Relaxed structures: Ti2Mo5

In Ti2Mo5, every Mo atom was replaced by Nb or Ta. Each began in the structure of Ti2Mo5, and the atoms and the lattice relaxed within its symmetry.

Ti2Mo5 (R-3m), relaxed in PBEsol (GPAW):
{"group": "R-3m", "cell": {"a": 4.405, "c": 19.066}, "sites": [["Mo", "3a", 0, 0, 0], ["Mo", "6c", 0, 0, 0.1458], ["Mo", "6c", 0, 0, 0.2848], ["Ti", "6c", 0, 0, 0.4262]]}

Ti2Nb5 (R-3m), relaxed in PBEsol (GPAW):
{"group": "R-3m", "cell": {"a": 4.614, "c": 19.545}, "sites": [["Nb", "3a", 0, 0, 0], ["Nb", "6c", 0, 0, 0.1466], ["Nb", "6c", 0, 0, 0.2873], ["Ti", "6c", 0, 0, 0.4291]]}

Ti2Ta5 (R-3m), relaxed in PBEsol (GPAW):
{"group": "R-3m", "cell": {"a": 4.612, "c": 19.747}, "sites": [["Ta", "3a", 0, 0, 0], ["Ta", "6c", 0, 0, 0.1448], ["Ta", "6c", 0, 0, 0.2873], ["Ti", "6c", 0, 0, 0.4296]]}

Ti2Ta5 (R-3m), held on the lattice of Ti2Mo5, relaxed in r2SCAN (VASP):
{"group": "R-3m", "cell": {"a": 4.443, "c": 19.249}, "sites": [["Ta", "3a", 0, 0, 0], ["Ta", "6c", 0, 0, 0.1444], ["Ta", "6c", 0, 0, 0.2871], ["Ti", "6c", 0, 0, 0.4302]]}

Ti2Ta5 (R-3m), held on the lattice of Ti2Mo5, relaxed in PBEsol (GPAW):
{"group": "R-3m", "cell": {"a": 4.405, "c": 19.067}, "sites": [["Ta", "3a", 0, 0, 0], ["Ta", "6c", 0, 0, 0.1439], ["Ta", "6c", 0, 0, 0.2867], ["Ti", "6c", 0, 0, 0.43]]}
